Relaxed point defects in Ba4Nb14O23 (Cmmm)

Each is one defect in a periodic cell, named by the atoms that it adds and removes. Nearby atoms may have rearranged, and its site needn't be the most stable one. Unless it was free, the lattice is the bulk crystal's, which may come from another functional.

One interstitial Co atom (Ba12CoNb42O69, net moment 2.9 μB), relaxed in r2SCAN with the lattice free:
124
Lattice="-6.2195 -10.4589 -0.0001 -0.0331 20.9377 0.0006 0.0004 -0.0004 -12.482" pbc="T T T"
Nb -6.216 -6.207 -12.479
O -6.228 -4.108 -12.48
O -2.135 0.003 -12.479
Nb -0.002 0.003 -12.478
O -2.082 4.094 -12.479
O -4.177 6.388 -12.472
Ba -2.131 8.336 -12.475
O -4.127 10.485 -12.48
O -0.025 10.463 -12.46
O -0.043 18.848 -12.478
Nb -0.021 10.468 -10.452
Nb -6.218 -8.396 -10.404
Nb -4.235 -6.258 -10.404
O -4.159 -4.164 -10.403
O -2.126 -2.081 -10.403
O -4.238 0.006 -10.396
Nb -2.041 0.003 -10.402
O -6.232 2.004 -10.389
O -2.119 2.082 -10.403
O -4.16 4.185 -10.402
Nb -1.98 4.203 -10.403
Nb -6.237 4.256 -10.401
Nb -0.018 6.223 -10.401
Nb -4.276 6.274 -10.403
O -2.097 6.293 -10.403
O -4.14 8.396 -10.403
O -0.027 8.473 -10.389
Nb -4.22 10.477 -10.401
O -2.024 10.475 -10.397
O -4.134 12.561 -10.403
O -2.096 14.641 -10.402
Nb -2.022 16.736 -10.403
Nb -0.041 18.879 -10.403
O -6.218 -8.366 -8.325
O -4.144 -6.358 -8.324
Nb -6.216 -6.207 -8.327
O -6.228 -4.108 -8.323
Ba -4.124 -2.142 -8.333
O -2.134 0.002 -8.325
Nb -0.001 0.003 -8.33
Ba -4.128 2.132 -8.335
O -6.24 4.126 -8.317
O -2.082 4.094 -8.328
O -4.177 6.388 -8.334
Ba -2.131 8.335 -8.348
O -4.126 10.485 -8.324
O -0.026 10.463 -8.3
Ba -2.144 12.615 -8.337
Nb -0.042 16.689 -8.323
O -2.115 16.836 -8.325
O -0.043 18.848 -8.327
Nb -2.03 -0.01 -6.254
Nb -1.954 4.194 -6.28
Nb -4.281 6.328 -6.288
O -2.106 6.286 -6.252
O -4.14 8.416 -6.271
Nb -0.045 10.453 -6.315
Nb -0.043 14.727 -6.256
Nb -0.045 18.882 -6.25
Nb -6.221 -8.398 -6.246
Nb -4.248 -6.258 -6.24
O -4.163 -4.167 -6.239
O -2.125 -2.085 -6.249
O -4.241 -0.019 -6.234
O -6.231 1.993 -6.226
O -2.12 2.074 -6.241
O -4.146 4.195 -6.219
Nb -0.026 6.22 -6.243
O -0.043 8.467 -6.233
Nb -4.224 10.486 -6.243
O -2.03 10.477 -6.24
O -4.137 12.565 -6.24
O -2.101 14.639 -6.235
Nb -2.017 16.738 -6.243
O -4.16 -6.356 -4.162
Ba -4.13 -2.179 -4.17
O -2.128 -0.019 -4.162
Nb -0.001 0.003 -4.163
Ba -4.162 1.775 -4.174
O -0.013 2.094 -4.162
O -6.232 4.123 -4.16
O -2.121 4.104 -4.162
Nb -0.011 4.245 -4.162
Co -4.126 4.575 -4.159
O -0.026 6.345 -4.16
O -4.153 6.548 -4.162
Ba -2.109 8.363 -4.171
O -4.124 10.477 -4.161
Ba -2.135 12.607 -4.169
Nb -0.051 16.727 -4.161
O -2.119 16.839 -4.162
O -0.046 18.859 -4.162
O -0.029 10.452 -4.128
Nb -6.221 -8.398 -2.08
Nb -4.248 -6.257 -2.085
O -4.164 -4.167 -2.085
O -2.126 -2.084 -2.075
O -4.239 -0.012 -2.076
Nb -2.031 -0.008 -2.068
O -6.235 1.997 -2.065
O -2.12 2.075 -2.084
O -4.147 4.196 -2.102
Nb -0.026 6.221 -2.077
O -2.106 6.286 -2.071
O -4.141 8.416 -2.053
O -0.042 8.465 -2.057
Nb -4.224 10.486 -2.077
O -2.032 10.476 -2.066
Nb -0.046 10.453 -2.1
O -4.137 12.565 -2.083
O -2.102 14.64 -2.087
Nb -0.045 14.727 -2.062
Nb -2.018 16.739 -2.081
Nb -0.046 18.882 -2.073
Nb -1.954 4.195 -2.045
Nb -4.282 6.329 -2.036
O -6.219 -8.366 0
O -4.144 -6.357 -0.001
Ba -4.125 -2.141 -0.007
Ba -4.129 2.132 -0.009
O -6.241 4.127 -0.002
Ba -2.143 12.614 -0.003
Nb -0.043 16.69 0.001
O -2.116 16.836 0.002
